Relaxed crystal structures

YSc2N (P63/mmc), relaxed in r2SCAN:
{"group": "P6_3/mmc", "cell": {"a": 3.291, "c": 16.939}, "sites": [["Sc", "4f", "1/3", "2/3", 0.0713], ["Y", "2d", "1/3", "2/3", 0.75], ["N", "2a", 0, 0, 0]]}

YTh2N (P63/mmc), relaxed in r2SCAN:
{"group": "P6_3/mmc", "cell": {"a": 3.683, "c": 18.111}, "sites": [["Th", "4f", "1/3", "2/3", 0.0788], ["Y", "2d", "1/3", "2/3", 0.75], ["N", "2a", 0, 0, 0]]}

ThN (Fm-3m), relaxed in r2SCAN:
{"group": "Fm-3m", "cell": {"a": 5.169}, "sites": [["Th", "4a", 0, 0, 0], ["N", "4b", 0.5, 0.5, 0.5]]}

Lu5YN4 (R-3m), relaxed in r2SCAN:
{"group": "R-3m", "cell": {"a": 3.374, "c": 50.928}, "sites": [["Y", "3a", 0, 0, 0], ["Lu", "3b", 0, 0, 0.5], ["Lu", "6c", 0, 0, 0.2722], ["Lu", "6c", 0, 0, 0.114], ["N", "6c", 0, 0, 0.4189], ["N", "6c", 0, 0, 0.1937]]}

Lu5YN4 (R-3m), relaxed in PBEsol:
{"group": "R-3m", "cell": {"a": 3.339, "c": 50.459}, "sites": [["Y", "3a", 0, 0, 0], ["Lu", "3b", 0, 0, 0.5], ["Lu", "6c", 0, 0, 0.2724], ["Lu", "6c", 0, 0, 0.1141], ["N", "6c", 0, 0, 0.4184], ["N", "6c", 0, 0, 0.1938]]}

Tb5YN4 (R-3m), relaxed in r2SCAN:
{"group": "R-3m", "cell": {"a": 3.501, "c": 52.804}, "sites": [["Y", "3a", 0, 0, 0], ["Tb", "3b", 0, 0, 0.5], ["Tb", "6c", 0, 0, 0.2721], ["Tb", "6c", 0, 0, 0.1141], ["N", "6c", 0, 0, 0.418], ["N", "6c", 0, 0, 0.194]]}

Tb4YN3 (R-3m), relaxed in r2SCAN:
{"group": "R-3m", "cell": {"a": 3.502, "c": 44.262}, "sites": [["Y", "3a", 0, 0, 0], ["Tb", "6c", 0, 0, 0.4061], ["Tb", "6c", 0, 0, 0.1355], ["N", "3b", 0, 0, 0.5], ["N", "6c", 0, 0, 0.232]]}

Tb4YN3 (R3m), relaxed in r2SCAN:
{"group": "R3m", "cell": {"a": 3.496, "c": 44.244}, "sites": [["Tb", "3a", 0, 0, 0.0025], ["Tb", "3a", 0, 0, 0.4082], ["Tb", "3a", 0, 0, 0.5957], ["Y", "3a", 0, 0, 0.1375], ["Tb", "3a", 0, 0, 0.8664], ["N", "3a", 0, 0, 0.5015], ["N", "3a", 0, 0, 0.2338], ["N", "3a", 0, 0, 0.7701]]}

Tb4YN3 (P63/mmc), relaxed in r2SCAN:
{"group": "P6_3/mmc", "cell": {"a": 3.503, "c": 29.389}, "sites": [["Y", "2c", "1/3", "2/3", 0.25], ["Tb", "4f", "1/3", "2/3", 0.0469], ["Tb", "4e", 0, 0, 0.1413], ["N", "2a", 0, 0, 0], ["N", "4f", "1/3", "2/3", 0.5986]]}

Tb3YN2 (P63/mmc), relaxed in r2SCAN:
{"group": "P6_3/mmc", "cell": {"a": 3.508, "c": 23.717}, "sites": [["Y", "2b", 0, 0, 0.25], ["Tb", "2a", 0, 0, 0], ["Tb", "4f", "1/3", "2/3", 0.1158], ["N", "4f", "1/3", "2/3", 0.5615]]}
